Relaxed structures from a DFT study of the reaction Mg* + Ga(CH3)3(g) → [1 Ga in Mg's place, with 1 CH3 adsorbed]* + Mg(CH3)2(g) at a top Mg atom (originally bonded to 5 O) on bare MgO(100)

They can include metastable forms and reference structures, such as a clean host or a free molecule. Learned potentials proposed many of the starting structures, and made any amorphous part.

A slab (CGaH3Mg47O48), relaxed in r2SCAN+rVV10 with the first 32 atoms held:
100
Lattice="11.8655 0 0 0 11.8655 0 0 0 25" pbc="T T F"
O 1.464 1.476 6
O 4.431 1.476 6
O 7.397 1.476 6
O 10.364 1.476 6
Mg 2.948 2.96 6.04
Mg 5.915 2.96 6.04
Mg 8.881 2.96 6.04
Mg 11.847 2.96 6.04
O 1.464 4.442 6
O 4.431 4.442 6
O 7.397 4.442 6
O 10.364 4.442 6
Mg 2.948 5.926 6.04
Mg 5.915 5.926 6.04
Mg 8.881 5.926 6.04
Mg 11.847 5.926 6.04
O 1.464 7.408 6
O 4.431 7.408 6
O 7.397 7.408 6
O 10.364 7.408 6
Mg 2.948 8.892 6.04
Mg 5.915 8.892 6.04
Mg 8.881 8.892 6.04
Mg 11.847 8.892 6.04
O 1.464 10.375 6
O 4.431 10.375 6
O 7.397 10.375 6
O 10.364 10.375 6
Mg 2.948 11.859 6.04
Mg 5.915 11.859 6.04
Mg 8.881 11.859 6.04
Mg 11.847 11.859 6.04
Mg 1.469 1.476 8.117
Mg 4.454 1.5 8.126
Mg 7.374 1.5 8.126
Mg 10.36 1.476 8.118
O 2.944 2.959 8.121
O 5.914 2.959 8.099
O 8.884 2.959 8.121
O 11.847 2.959 8.125
Mg 1.468 4.442 8.118
Mg 4.455 4.418 8.126
Mg 7.374 4.419 8.125
Mg 10.36 4.443 8.118
O 2.951 5.922 8.126
O 5.914 5.929 8.121
O 8.878 5.923 8.126
O 11.847 5.925 8.122
Mg 1.465 7.408 8.12
Mg 4.431 7.405 8.118
Mg 7.397 7.405 8.117
Mg 10.363 7.409 8.119
O 2.948 8.892 8.122
O 5.914 8.892 8.125
O 8.88 8.892 8.122
O 11.847 8.892 8.12
Mg 1.465 10.375 8.12
Mg 4.431 10.379 8.118
Mg 7.397 10.379 8.118
Mg 10.364 10.376 8.12
O 2.951 11.861 8.125
O 5.914 11.855 8.121
O 8.878 11.861 8.126
O 11.847 11.859 8.122
O 1.472 1.474 10.242
O 4.458 1.504 10.221
O 7.371 1.502 10.22
O 10.357 1.475 10.243
Mg 2.946 2.959 10.192
Mg 8.882 2.959 10.192
Mg 11.847 2.959 10.202
O 1.472 4.444 10.243
O 4.459 4.414 10.222
O 7.371 4.417 10.221
O 10.357 4.444 10.243
Mg 2.942 5.931 10.197
Mg 5.916 5.927 10.192
Mg 8.886 5.931 10.197
Mg 11.847 5.926 10.201
O 1.464 7.409 10.24
O 4.43 7.401 10.243
O 7.399 7.402 10.242
O 10.364 7.409 10.24
Mg 2.946 8.892 10.201
Mg 5.914 8.892 10.202
Mg 8.881 8.892 10.201
Mg 11.847 8.891 10.201
O 1.464 10.375 10.24
O 4.43 10.383 10.243
O 7.399 10.382 10.242
O 10.364 10.375 10.24
Mg 2.943 11.853 10.197
Mg 5.915 11.857 10.192
Mg 8.887 11.853 10.197
Mg 11.848 11.857 10.201
Ga 5.916 2.959 10.623
C 5.951 2.952 12.609
H 5.51 2.034 13.009
H 6.977 3.019 12.981
H 5.391 3.796 13.02
